Relaxed point defects in PdSe (P42/mbc)

Each is one defect in a periodic cell, named by the atoms that it adds and removes. Nearby atoms may have rearranged, and its site needn't be the most stable one. Unless it was free, the lattice is the bulk crystal's, which may come from another functional.

One interstitial N atom (NPd48Se48, charge +1), loosely relaxed in r2SCAN:
97
Lattice="0 11.6877 -7.0566 11.6877 0 -7.0566 -11.6877 0 -7.0566" pbc="T T T"
Pd 1.499 11.115 -17.753
Pd -1.683 8.514 -17.64
Se -2.109 10.349 -16.051
Se 3.754 7.144 -16.038
Pd -4.571 10.345 -15.919
Pd 7.147 10.374 -15.924
Se -7.015 10.541 -15.877
Se 4.695 10.568 -15.898
Pd -1.344 4.537 -15.817
Se 1.089 4.782 -15.81
Se -1.147 6.98 -15.848
Pd 1.3 7.21 -15.81
Se -4.595 7.898 -15.71
Se 1.263 9.671 -15.706
Pd 0.423 1.481 -14.116
Pd 2.711 4.203 -14.116
Pd -6.396 7.348 -14.114
Pd 5.316 7.382 -14.115
Pd -2.746 7.523 -14.112
Pd -8.576 9.962 -14.114
Pd 3.09 10.14 -14.114
Pd -0.566 10.163 -14.111
Se -10.441 9.534 -12.565
Se -1.336 2.058 -12.501
Se 4.551 3.767 -12.529
Se -4.594 7.894 -12.52
Se 7.129 7.915 -12.528
Se 1.263 9.667 -12.516
Pd -1.349 4.534 -12.408
Se 1.083 4.784 -12.43
Se -1.15 6.978 -12.37
Pd 1.297 7.208 -12.423
Se -7.01 10.541 -12.361
Se 2.02 1.271 -12.287
Pd -4.566 10.342 -12.317
Pd 7.151 10.371 -12.308
Se 4.698 10.564 -12.334
Se -3.785 4.56 -12.166
Se -7.938 7.115 -12.171
Se 3.753 7.14 -12.194
Se -2.106 10.346 -12.169
Se 9.602 10.39 -12.137
Pd 1.64 3.189 -10.728
Pd -4.181 2.714 -10.577
Pd 7.507 2.712 -10.587
Pd -7.387 5.322 -10.574
Pd 4.299 5.322 -10.599
Pd -4.322 6.367 -10.575
Pd 7.364 6.365 -10.594
Pd -1.682 8.516 -10.579
Pd -7.556 8.981 -10.586
Pd 4.131 8.977 -10.589
Pd -1.515 0.495 -10.524
Pd 1.496 11.113 -10.471
Se 2.13 1.311 -9.343
Se -3.769 4.557 -8.983
Se 7.904 4.562 -8.999
Se 3.751 7.115 -9.001
Se -2.088 10.394 -9.027
Se -4.791 1.1 -8.863
Se -9.671 1.274 -8.889
Pd 4.527 1.327 -8.931
Se 6.967 1.127 -8.826
Pd -7.209 1.304 -8.787
Se 1.142 4.65 -8.834
Se -1.131 6.932 -8.812
Pd 1.303 7.1 -8.771
Se 10.348 2.062 -8.671
Se 4.572 3.782 -8.665
Pd -1.308 4.484 -8.735
Se -7.137 3.77 -8.639
Se -4.56 7.92 -8.645
Se 1.243 9.538 -8.597
Se -1.397 2.035 -8.539
N -0.367 1.247 -7.06
Pd 1.627 1.433 -7.06
Pd 8.525 1.638 -7.055
Pd -3.314 1.691 -7.054
Pd 2.727 4.114 -7.06
Pd -5.318 4.297 -7.056
Pd 6.368 4.319 -7.054
Pd -2.705 7.508 -7.056
Pd -0.571 10.142 -7.053
Se -1.397 2.037 -5.575
Se 4.569 3.776 -5.446
Pd -1.31 4.483 -5.373
Se 6.971 1.126 -5.277
Pd -7.206 1.301 -5.337
Se 1.141 4.646 -5.289
Se -1.133 6.931 -5.295
Pd 1.302 7.096 -5.348
Se -4.789 1.1 -5.241
Pd 4.531 1.32 -5.183
Se -3.771 4.551 -5.127
Se 2.132 1.297 -4.779
Pd -1.515 0.495 -3.588
Pd 1.644 3.184 -3.397

One interstitial N atom (NPd48Se48, charge +3), loosely relaxed in r2SCAN:
97
Lattice="0 11.6877 -7.0566 11.6877 0 -7.0566 -11.6877 0 -7.0566" pbc="T T T"
Pd -1.656 8.589 -17.672
Pd 1.571 11.196 -17.666
Se -2.082 10.445 -16.112
Se 3.772 7.066 -16.023
Pd -1.297 4.559 -15.875
Se 1.149 4.75 -15.875
Se -1.126 7.003 -15.907
Pd 1.314 7.198 -15.875
Pd -4.538 10.366 -15.936
Se -6.972 10.547 -15.931
Se -4.576 7.913 -15.774
Se 4.685 10.563 -15.829
Se 1.26 9.657 -15.703
Pd 7.148 10.414 -15.716
Pd -6.411 7.308 -14.184
Pd -2.698 7.621 -14.163
Pd -0.596 10.235 -14.158
Pd 0.608 1.561 -14.119
Pd 2.728 4.141 -14.119
Pd 5.321 7.33 -14.115
Pd -8.518 9.949 -14.145
Pd 3.087 10.04 -14.095
Se -4.607 7.683 -12.645
Se 7.147 7.899 -12.551
Se -1.214 2.118 -12.526
Se 4.61 3.692 -12.539
Se -10.396 9.633 -12.549
Se 1.211 9.67 -12.519
N -3.943 10.898 -12.47
Se 1.146 4.761 -12.369
Se -1.153 7.038 -12.364
Pd 7.17 10.367 -12.382
Se 4.719 10.565 -12.375
Pd -1.301 4.579 -12.34
Pd 1.299 7.204 -12.341
Se -7.102 10.494 -12.298
Se 2.185 1.313 -12.188
Se -3.762 4.544 -12.203
Se -7.936 7.086 -12.169
Se 3.77 7.111 -12.201
Se 9.634 10.438 -12.199
Se -2.09 10.596 -12.185
Pd -4.992 9.645 -11.286
Pd -1.488 0.569 -10.619
Pd 7.603 2.646 -10.593
Pd -4.174 2.71 -10.593
Pd 1.737 3.189 -10.611
Pd -7.382 5.276 -10.589
Pd 4.326 5.281 -10.626
Pd 7.38 6.345 -10.617
Pd -4.355 6.372 -10.619
Pd -1.848 8.652 -10.632
Pd 4.185 8.967 -10.633
Pd 1.513 11.215 -10.6
Pd -7.593 8.933 -10.53
Se 3.751 7.117 -9.075
Se -9.583 1.326 -9.025
Se 2.102 1.329 -9.028
Se 7.928 4.547 -9.023
Se -3.764 4.565 -9.021
Se -2.087 10.488 -8.978
Pd -1.312 4.586 -8.903
Se 1.13 4.771 -8.875
Se -1.148 7.047 -8.91
Pd 1.306 7.217 -8.926
Se -4.679 1.125 -8.826
Se 6.991 1.164 -8.768
Pd -7.134 1.31 -8.841
Pd 4.54 1.333 -8.814
Se -1.222 2.133 -8.699
Se 4.559 3.781 -8.659
Se 1.281 9.667 -8.683
Se 10.453 2.129 -8.603
Se -7.107 3.749 -8.644
Se -4.567 7.909 -8.631
Pd 0.582 1.579 -7.088
Pd -3.038 1.707 -7.095
Pd 2.703 4.207 -7.09
Pd -5.286 4.291 -7.068
Pd 6.374 4.324 -7.087
Pd -2.693 7.527 -7.094
Pd -0.513 10.194 -7.08
Pd 8.6 1.706 -7.031
Se -1.202 2.136 -5.495
Se 4.557 3.774 -5.503
Se -4.528 1.073 -5.319
Se 6.995 1.13 -5.297
Pd -7.005 1.198 -5.288
Pd 4.551 1.326 -5.322
Pd -1.297 4.566 -5.31
Se 1.138 4.751 -5.315
Se -1.126 7.008 -5.32
Pd 1.315 7.184 -5.293
Se 2.1 1.325 -5.13
Se -3.746 4.528 -5.126
Pd -1.472 0.617 -3.507
Pd 1.696 3.184 -3.544

One interstitial N atom (NPd48Se48, atomic moments summing to 0.8 μB), loosely relaxed in r2SCAN:
97
Lattice="0 11.6877 -7.0566 11.6877 0 -7.0566 -11.6877 0 -7.0566" pbc="T T T"
Pd -1.665 8.54 -17.65
Pd 1.45 11.088 -17.607
Se -2.071 10.386 -16.056
Se 3.775 7.111 -16.022
Pd -1.328 4.517 -15.924
Se 1.116 4.715 -15.903
Se -1.128 6.96 -15.889
Pd 1.316 7.147 -15.856
Pd -4.53 10.369 -15.876
Pd 7.134 10.373 -15.879
Se -6.976 10.577 -15.863
Se 4.688 10.564 -15.867
Se -4.562 7.914 -15.695
Se 1.276 9.581 -15.662
Pd 2.574 3.909 -14.159
Pd 0.442 1.488 -14.14
Pd -6.369 7.38 -14.093
Pd 5.337 7.356 -14.102
Pd -2.702 7.494 -14.122
Pd -8.571 10.01 -14.109
Pd 3.122 10.003 -14.096
Pd -0.537 10.142 -14.103
N 3.841 3.065 -12.902
Se -1.354 2.054 -12.551
Se -4.541 7.9 -12.534
Se 7.151 7.931 -12.53
Se -10.428 9.585 -12.526
Se 1.269 9.587 -12.509
Se 1.099 4.658 -12.367
Se -1.13 6.952 -12.351
Pd 1.311 7.123 -12.374
Pd -4.543 10.357 -12.394
Pd 7.154 10.381 -12.377
Se 4.71 10.573 -12.358
Pd -1.341 4.506 -12.341
Se -6.982 10.473 -12.343
Se 1.873 1.161 -12.161
Se -3.791 4.56 -12.186
Se 3.769 7.173 -12.175
Se -2.092 10.403 -12.188
Se 9.599 10.393 -12.174
Se 5.204 3.972 -12.127
Se -7.897 7.116 -12.148
Pd 7.45 2.71 -10.657
Pd -1.552 0.516 -10.592
Pd -4.199 2.703 -10.617
Pd 1.634 3.081 -10.597
Pd -7.365 5.31 -10.566
Pd -4.321 6.369 -10.599
Pd 7.411 6.387 -10.588
Pd -1.686 8.547 -10.603
Pd -7.515 8.951 -10.557
Pd 4.153 9.027 -10.576
Pd 1.513 11.15 -10.585
Pd 4.359 5.494 -10.505
Se -9.63 1.276 -8.993
Se 2.042 1.253 -8.991
Se -3.758 4.549 -9.048
Se 7.907 4.539 -9.026
Se -2.097 10.398 -9.011
Se 6.936 1.137 -8.877
Pd -1.303 4.513 -8.863
Se 1.147 4.712 -8.853
Se 3.722 7.234 -8.927
Se -4.71 1.127 -8.842
Pd -7.148 1.33 -8.798
Pd 4.501 1.33 -8.805
Se -1.145 6.958 -8.848
Pd 1.285 7.181 -8.818
Se -1.294 2.061 -8.654
Se 10.361 2.072 -8.694
Se -7.113 3.799 -8.609
Se 4.555 3.811 -8.641
Se -4.552 7.916 -8.643
Se 1.254 9.632 -8.635
Pd 0.505 1.501 -7.06
Pd -3.15 1.653 -7.073
Pd 8.507 1.676 -7.106
Pd 2.719 4.185 -7.07
Pd 6.362 4.333 -7.065
Pd -5.236 4.47 -7.07
Pd -2.693 7.517 -7.067
Pd -0.556 10.159 -7.06
Pd -7.427 1.149 -5.542
Se -1.295 2.06 -5.478
Se 4.557 3.781 -5.474
Se -4.828 1.106 -5.397
Se 6.946 1.136 -5.329
Pd 4.508 1.324 -5.332
Pd -1.237 4.529 -5.303
Se 1.183 4.705 -5.296
Se -1.096 6.974 -5.31
Pd 1.342 7.147 -5.289
Se 2.057 1.269 -5.124
Se -3.632 4.616 -5.131
Pd -1.543 0.519 -3.547
Pd 1.679 3.122 -3.534

One interstitial N atom (NPd48Se48, charge +2, atomic moments summing to 0.9 μB), loosely relaxed in r2SCAN:
97
Lattice="0 11.6877 -7.0566 11.6877 0 -7.0566 -11.6877 0 -7.0566" pbc="T T T"
Pd -1.654 8.587 -17.677
Pd 1.552 11.199 -17.662
Se -2.079 10.439 -16.109
Se 3.779 7.087 -16.035
Pd -1.295 4.563 -15.878
Se 1.151 4.753 -15.877
Se -1.118 7.009 -15.91
Pd 1.321 7.201 -15.882
Pd -4.537 10.365 -15.933
Se -6.976 10.548 -15.918
Se -4.571 7.911 -15.765
Se 4.684 10.566 -15.835
Se 1.262 9.658 -15.706
Pd 7.153 10.409 -15.72
Pd -6.404 7.323 -14.175
Pd -2.695 7.585 -14.161
Pd -8.566 9.988 -14.152
Pd -0.586 10.244 -14.157
Pd 0.605 1.563 -14.118
Pd 2.727 4.149 -14.118
Pd 5.323 7.336 -14.118
Pd 3.085 10.046 -14.099
Se -4.59 7.688 -12.629
Se 7.148 7.898 -12.553
Se -1.217 2.109 -12.526
Se 4.606 3.712 -12.532
Se -10.409 9.64 -12.548
Se 1.214 9.669 -12.519
N -3.935 10.898 -12.45
Se 1.146 4.759 -12.366
Se -1.152 7.03 -12.36
Pd 7.171 10.365 -12.387
Se 4.717 10.565 -12.375
Pd -1.301 4.569 -12.339
Pd 1.298 7.203 -12.344
Se -7.091 10.508 -12.339
Se 2.178 1.309 -12.185
Se -3.762 4.527 -12.198
Se -7.932 7.099 -12.174
Se 3.767 7.12 -12.201
Se 9.63 10.434 -12.204
Se -2.079 10.59 -12.178
Pd -4.987 9.656 -11.271
Pd -1.488 0.558 -10.619
Pd -4.173 2.698 -10.591
Pd 7.596 2.651 -10.598
Pd 1.735 3.183 -10.609
Pd -7.38 5.29 -10.591
Pd 4.322 5.298 -10.62
Pd -4.352 6.336 -10.621
Pd 7.379 6.347 -10.614
Pd -1.824 8.641 -10.628
Pd -7.59 8.956 -10.551
Pd 4.182 8.973 -10.626
Pd 1.514 11.218 -10.605
Se 3.748 7.127 -9.062
Se -9.583 1.326 -9.025
Se 2.106 1.326 -9.026
Se -3.763 4.55 -9.01
Se 7.929 4.549 -9.022
Se -2.084 10.481 -8.981
Pd -1.309 4.572 -8.899
Se 1.133 4.762 -8.87
Se -1.15 7.032 -8.908
Pd 1.299 7.206 -8.929
Se -4.679 1.119 -8.822
Se 6.994 1.16 -8.777
Pd -7.133 1.312 -8.837
Pd 4.544 1.336 -8.814
Se -1.223 2.121 -8.698
Se 4.562 3.786 -8.662
Se 1.266 9.656 -8.699
Se 10.453 2.13 -8.605
Se -7.11 3.754 -8.644
Se -4.565 7.904 -8.64
Pd 0.581 1.58 -7.089
Pd -3.039 1.696 -7.091
Pd 2.707 4.208 -7.088
Pd -5.291 4.293 -7.063
Pd 6.376 4.328 -7.085
Pd -2.694 7.519 -7.096
Pd -0.519 10.189 -7.083
Pd 8.598 1.705 -7.036
Se -1.203 2.133 -5.493
Se 4.559 3.777 -5.501
Se -4.534 1.069 -5.318
Se 6.995 1.126 -5.301
Pd -7.026 1.218 -5.279
Pd 4.549 1.327 -5.317
Pd -1.296 4.564 -5.315
Se 1.14 4.753 -5.315
Se -1.125 7.005 -5.323
Pd 1.316 7.188 -5.3
Se 2.101 1.329 -5.133
Se -3.747 4.531 -5.127
Pd -1.459 0.613 -3.506
Pd 1.695 3.185 -3.545

One interstitial C atom (CPd48Se48, charge +2), loosely relaxed in r2SCAN:
97
Lattice="0 11.6877 -7.0566 11.6877 0 -7.0566 -11.6877 0 -7.0566" pbc="T T T"
Pd -1.692 8.576 -17.602
Pd 1.501 11.12 -17.623
Se 3.776 7.1 -16.025
Se -2.089 10.445 -15.998
Se 1.101 4.702 -15.863
Se -1.127 6.981 -15.856
Se -7.014 10.521 -15.858
Se 4.738 10.532 -15.866
Pd -1.341 4.534 -15.845
Pd 1.319 7.144 -15.85
Pd 7.179 10.379 -15.849
Se -4.549 7.939 -15.665
Se 1.305 9.593 -15.679
Pd -4.55 10.396 -15.647
Pd 0.475 1.502 -14.121
Pd 2.658 4.13 -14.091
Pd -6.345 7.342 -14.09
Pd 5.326 7.352 -14.097
Pd -2.694 7.528 -14.087
Pd -8.611 10.044 -14.099
Pd 3.151 10.011 -14.095
Pd -0.511 10.165 -14.115
Se -1.317 2.064 -12.538
Se 4.452 3.696 -12.45
Se -4.555 7.921 -12.515
Se 7.133 7.913 -12.522
Se -10.45 9.607 -12.515
Se 1.292 9.595 -12.524
Pd -4.558 10.384 -12.523
Pd -1.343 4.52 -12.317
Se 1.095 4.7 -12.329
Se -1.133 6.971 -12.316
Pd 1.314 7.144 -12.334
Pd 7.15 10.371 -12.341
Se -7.015 10.505 -12.338
Se 4.712 10.55 -12.315
Se 1.978 1.24 -12.153
Pd 4.427 1.251 -12.187
Se -7.91 7.1 -12.161
Se 3.779 7.095 -12.163
Se -2.1 10.433 -12.235
Se 9.584 10.386 -12.167
Se -3.792 4.529 -12.098
Pd -1.519 0.503 -10.614
Pd 7.548 2.729 -10.596
Pd 1.651 3.109 -10.568
Pd -7.342 5.306 -10.563
Pd 4.351 5.301 -10.56
Pd -4.363 6.389 -10.568
Pd 7.353 6.403 -10.55
Pd -1.677 8.6 -10.604
Pd -7.491 8.93 -10.565
Pd 4.211 8.935 -10.569
Pd 1.473 11.148 -10.598
Pd -4.134 2.734 -10.406
Se 2.184 1.227 -9.008
Se -0.738 2.17 -9.016
Se 7.903 4.567 -8.968
Se 3.806 7.116 -8.975
Se -2.073 10.454 -9.036
Pd -7.275 1.281 -8.943
Pd 4.584 1.293 -8.853
Se -3.726 4.651 -8.931
Se 7.005 1.129 -8.819
Pd -1.239 4.638 -8.837
Se 1.208 4.795 -8.828
Se -1.091 7.068 -8.808
Pd 1.358 7.223 -8.814
Se -4.876 1.164 -8.618
Se 10.347 2.079 -8.647
Se -7.208 3.722 -8.646
Se 4.578 3.753 -8.617
Se -4.55 7.928 -8.623
Se 1.257 9.658 -8.64
Pd -2.72 2.474 -7.603
Pd 0.644 1.506 -7.091
Pd -0.557 10.189 -7.06
Pd 8.522 1.673 -7.02
Pd -5.336 4.09 -6.983
Pd 2.717 4.161 -7.042
Pd 6.372 4.277 -7.008
Pd -2.692 7.523 -7.04
C -4.565 2.154 -6.938
Se -1.254 2.1 -5.618
Se 4.554 3.747 -5.432
Se -4.853 1.182 -5.296
Pd -1.303 4.54 -5.32
Se 1.135 4.723 -5.294
Se -1.128 6.995 -5.253
Pd 1.316 7.16 -5.283
Se 6.99 1.138 -5.171
Pd 4.537 1.308 -5.173
Se 2.068 1.273 -5.097
Se -3.758 4.595 -5.047
Pd -1.611 0.575 -3.604
Pd 1.603 3.123 -3.526
Se 1.966 1.264 -1.969

One interstitial C atom (CPd48Se48, charge +4), loosely relaxed in r2SCAN:
97
Lattice="0 11.6877 -7.0566 11.6877 0 -7.0566 -11.6877 0 -7.0566" pbc="T T T"
Pd 1.49 11.21 -17.684
Pd -1.712 8.536 -17.631
Se 3.776 7.15 -16.061
Se -2.047 10.387 -16.042
Se 4.69 10.589 -15.959
Pd -1.3 4.515 -15.882
Se 1.144 4.749 -15.863
Se -1.132 6.956 -15.881
Pd 1.305 7.187 -15.908
Pd -4.508 10.348 -15.872
Pd 7.135 10.371 -15.924
Se 1.225 9.637 -15.826
Se -6.941 10.554 -15.839
Se -4.568 7.889 -15.706
Pd 3.055 9.987 -14.261
Pd -0.466 10.261 -14.154
Pd 0.543 1.506 -14.118
Pd 2.749 4.16 -14.13
Pd -6.383 7.364 -14.111
Pd 5.326 7.396 -14.116
Pd -2.703 7.494 -14.113
Pd -8.566 10.026 -14.117
Se -1.279 2.029 -12.532
Se 4.597 3.753 -12.527
Se -4.555 7.901 -12.53
Se 7.123 7.902 -12.496
Se 1.381 9.457 -12.48
Se -10.448 9.658 -12.536
Se 4.492 10.706 -12.454
Se 1.122 4.641 -12.391
Se -6.954 10.554 -12.371
Pd -1.322 4.478 -12.348
Se -1.124 6.923 -12.348
Pd 1.337 7.054 -12.303
Pd -4.505 10.358 -12.337
Se 2.099 1.305 -12.188
Se -3.765 4.555 -12.16
Se 3.806 7.025 -12.191
Se -7.927 7.136 -12.175
Se -2.031 10.4 -12.194
Pd 7.089 10.347 -12.122
Se 9.549 10.392 -12.142
C 2.941 10.141 -11.348
Pd -1.5 0.503 -10.577
Pd -4.17 2.716 -10.577
Pd 7.531 2.697 -10.582
Pd 1.693 3.146 -10.594
Pd -7.355 5.337 -10.585
Pd 4.357 5.282 -10.573
Pd 7.367 6.343 -10.584
Pd -4.329 6.368 -10.582
Pd -1.647 8.533 -10.609
Pd 4.289 8.883 -10.571
Pd -7.521 8.981 -10.618
Pd 1.497 11.255 -10.567
Se 2.071 1.305 -9.012
Se -9.557 1.399 -8.975
Se 7.938 4.542 -9
Se -3.762 4.567 -8.994
Se 3.734 7.054 -8.957
Se -2.09 10.384 -9.036
Pd 1.289 7.175 -8.853
Se -4.679 1.118 -8.817
Se 6.974 1.128 -8.82
Pd -7.12 1.321 -8.836
Pd 4.525 1.335 -8.842
Pd -1.314 4.525 -8.828
Se 1.128 4.72 -8.828
Se -1.15 6.967 -8.823
Se -1.281 2.072 -8.652
Se -4.561 7.927 -8.653
Se 10.413 2.057 -8.639
Se -7.078 3.787 -8.648
Se 4.585 3.777 -8.627
Se 1.239 9.64 -8.584
Pd 0.527 1.536 -7.073
Pd -3.119 1.659 -7.051
Pd 2.729 4.217 -7.058
Pd -5.284 4.319 -7.05
Pd 6.404 4.336 -7.057
Pd -2.71 7.543 -7.055
Pd -0.606 10.173 -7.056
Pd 8.563 1.623 -7.049
Se -1.267 2.079 -5.474
Se 4.592 3.845 -5.478
Se -4.693 1.114 -5.282
Se 6.989 1.124 -5.26
Pd -7.135 1.306 -5.297
Pd 4.538 1.408 -5.287
Pd -1.307 4.54 -5.301
Se 1.13 4.77 -5.306
Se -1.142 6.984 -5.291
Pd 1.3 7.202 -5.275
Se 2.069 1.418 -5.144
Se -3.753 4.544 -5.111
Pd -1.482 0.514 -3.533
Pd 1.678 3.22 -3.53

One interstitial C atom (CPd48Se48), loosely relaxed in r2SCAN:
97
Lattice="0 11.6877 -7.0566 11.6877 0 -7.0566 -11.6877 0 -7.0566" pbc="T T T"
Se -1.957 10.407 -19.205
Pd 1.43 11.181 -17.712
Pd -1.636 8.537 -17.639
Se 4.575 10.588 -16.163
Se 3.753 7.153 -16.059
Se -2.072 10.402 -16.059
Pd 7.067 10.384 -15.98
Se 1.118 4.687 -15.863
Se -1.158 6.925 -15.88
Pd 1.276 7.127 -15.904
Pd -4.504 10.393 -15.864
Pd -1.334 4.487 -15.835
Se 1.092 9.575 -15.842
Se -6.953 10.58 -15.845
Se -4.557 7.909 -15.701
Pd 2.946 10.071 -14.36
Pd -8.59 10.024 -14.166
Pd 0.513 1.521 -14.125
Pd 2.709 4.183 -14.102
Pd -6.365 7.314 -14.118
Pd 5.331 7.382 -14.113
Pd -2.705 7.516 -14.108
Pd -0.567 10.162 -14.111
Se 4.848 10.896 -13.268
Se -10.416 9.614 -12.587
Se 1.308 9.653 -12.572
Se -1.278 2.079 -12.523
Se 4.549 3.764 -12.506
Se -4.563 7.906 -12.533
Se 7.157 7.867 -12.48
Pd -1.309 4.546 -12.362
Se 1.134 4.757 -12.353
Pd 1.342 7.201 -12.356
Se -6.99 10.542 -12.428
Se -1.108 6.995 -12.348
Pd -4.54 10.358 -12.331
Se 2.056 1.307 -12.195
Se -3.764 4.585 -12.153
Se -7.936 7.056 -12.23
Se 3.811 7.139 -12.172
Se -2.082 10.403 -12.159
Pd 7.246 10.306 -11.785
C 5.328 10.093 -11.686
Pd -7.566 8.922 -10.72
Pd -1.471 0.535 -10.565
Pd 7.509 2.692 -10.55
Pd 1.632 3.156 -10.601
Pd -7.374 5.331 -10.566
Pd 4.301 5.309 -10.574
Pd 7.373 6.324 -10.57
Pd -4.326 6.395 -10.571
Pd -1.692 8.557 -10.583
Pd 1.571 11.177 -10.632
Pd -4.17 2.783 -10.522
Pd 4.396 8.905 -10.533
Se -9.619 1.285 -9.013
Se 2.01 1.294 -9.048
Pd 4.477 1.354 -8.979
Se 7.907 4.533 -8.959
Se 3.73 7.076 -8.957
Se -2.145 10.403 -8.999
Se -3.782 4.622 -8.939
Se 6.926 1.132 -8.79
Se -4.71 1.169 -8.783
Pd -7.159 1.34 -8.829
Pd -1.332 4.54 -8.771
Se 1.109 4.704 -8.803
Se -1.15 6.983 -8.817
Pd 1.287 7.147 -8.804
Se -4.58 7.948 -8.652
Se 1.262 9.617 -8.708
Se 10.358 2.037 -8.614
Se -1.307 2.082 -8.615
Se -7.133 3.792 -8.628
Se 4.544 3.777 -8.627
Pd 0.525 1.537 -7.055
Pd -2.714 7.547 -7.052
Pd -0.535 10.169 -7.099
Pd 8.526 1.619 -6.989
Pd -3.144 1.668 -7.015
Pd 2.694 4.155 -7.041
Pd -5.332 4.331 -7.026
Pd 6.368 4.315 -7.028
Se -1.278 2.058 -5.449
Se 4.561 3.828 -5.433
Pd 1.297 7.146 -5.351
Se -4.727 1.117 -5.255
Pd -7.175 1.308 -5.272
Pd 4.576 1.403 -5.271
Pd -1.332 4.513 -5.297
Se 1.108 4.709 -5.293
Se -1.141 6.961 -5.301
Se 7.026 1.132 -5.116
Se 2.104 1.313 -5.138
Se -3.783 4.529 -5.096
Pd -1.547 0.517 -3.511
Pd 1.671 3.137 -3.53

One interstitial C atom (CPd48Se48, charge +1, atomic moments summing to 0.9 μB), loosely relaxed in r2SCAN:
97
Lattice="0 11.6877 -7.0566 11.6877 0 -7.0566 -11.6877 0 -7.0566" pbc="T T T"
Pd -1.678 8.551 -17.666
Pd 1.568 11.162 -17.686
Se 3.772 7.183 -16.055
Pd -4.539 10.396 -16.104
Se -2.078 10.402 -16.084
Se -6.997 10.714 -16.08
Pd -1.295 4.53 -15.91
Se 1.146 4.747 -15.903
Se -1.135 6.977 -15.9
Pd 1.315 7.188 -15.915
Pd 7.164 10.35 -15.91
Se 4.722 10.519 -15.871
Se -4.598 7.934 -15.765
Se 1.287 9.632 -15.731
Pd -8.576 9.98 -14.291
Pd -2.73 7.537 -14.153
Pd 0.531 1.506 -14.14
Pd 2.719 4.236 -14.123
Pd -6.341 7.362 -14.095
Pd 3.118 9.981 -14.095
Pd -0.54 10.179 -14.149
Pd 5.284 7.435 -14.044
Se -10.365 9.633 -12.589
Se 1.252 9.601 -12.581
Se -1.262 2.065 -12.542
Se 4.565 3.767 -12.548
Se -4.54 7.948 -12.532
Se 7.102 7.944 -12.462
Se -6.971 10.538 -12.473
Pd -1.314 4.525 -12.357
Se 1.126 4.704 -12.351
Se -1.148 6.972 -12.384
Pd 1.309 7.143 -12.324
Pd -4.517 10.382 -12.344
Se 4.667 10.69 -12.335
Se 2.095 1.283 -12.218
Se -3.762 4.601 -12.19
Se -7.908 7.163 -12.172
Se -2.059 10.399 -12.184
Pd 7.153 10.398 -12.164
Se 9.614 10.403 -12.192
Se 3.753 7.101 -12.031
C 3.696 10.405 -10.694
Pd -1.489 0.499 -10.613
Pd 7.519 2.702 -10.604
Pd -4.203 2.768 -10.602
Pd 1.684 3.119 -10.604
Pd 4.331 5.195 -10.559
Pd -7.349 5.373 -10.587
Pd 7.372 6.35 -10.585
Pd -4.335 6.393 -10.587
Pd -1.667 8.542 -10.602
Pd -7.512 9.009 -10.622
Pd 1.747 11.177 -10.649
Pd 3.355 8.558 -10.043
Se 2.095 1.264 -9.02
Se -9.573 1.369 -9.001
Se 7.944 4.543 -9.013
Se -3.813 4.585 -9
Se -2.076 10.397 -9.017
Se 7.002 1.107 -8.841
Se -4.684 1.171 -8.842
Pd 4.551 1.254 -8.789
Pd -1.376 4.491 -8.835
Se 1.052 4.638 -8.826
Se -1.221 6.941 -8.83
Pd 1.211 7.086 -8.814
Pd -7.13 1.429 -8.701
Se -1.272 2.042 -8.677
Se 10.428 2.073 -8.682
Se 1.201 9.577 -8.714
Se 4.616 3.655 -8.64
Se -7.111 3.875 -8.629
Se 3.676 6.571 -8.635
Se -4.602 7.917 -8.616
Pd 0.537 1.504 -7.086
Pd -3.096 1.64 -7.079
Pd 8.593 1.659 -7.079
Pd 2.737 4.201 -7.082
Pd 6.407 4.341 -7.079
Pd -0.53 10.205 -7.071
Pd -5.313 4.373 -7.048
Pd -2.754 7.518 -7.037
Pd 4.585 1.413 -5.453
Se -1.258 2.063 -5.484
Se 4.598 3.861 -5.492
Pd -7.151 1.301 -5.412
Se -4.703 1.135 -5.323
Se 7.022 1.168 -5.306
Pd -1.303 4.528 -5.305
Se 1.143 4.749 -5.325
Se -1.131 6.978 -5.315
Pd 1.321 7.185 -5.322
Se 2.137 1.385 -5.188
Se -3.755 4.554 -5.123
Pd 1.71 3.191 -3.56
Pd -1.497 0.516 -3.549
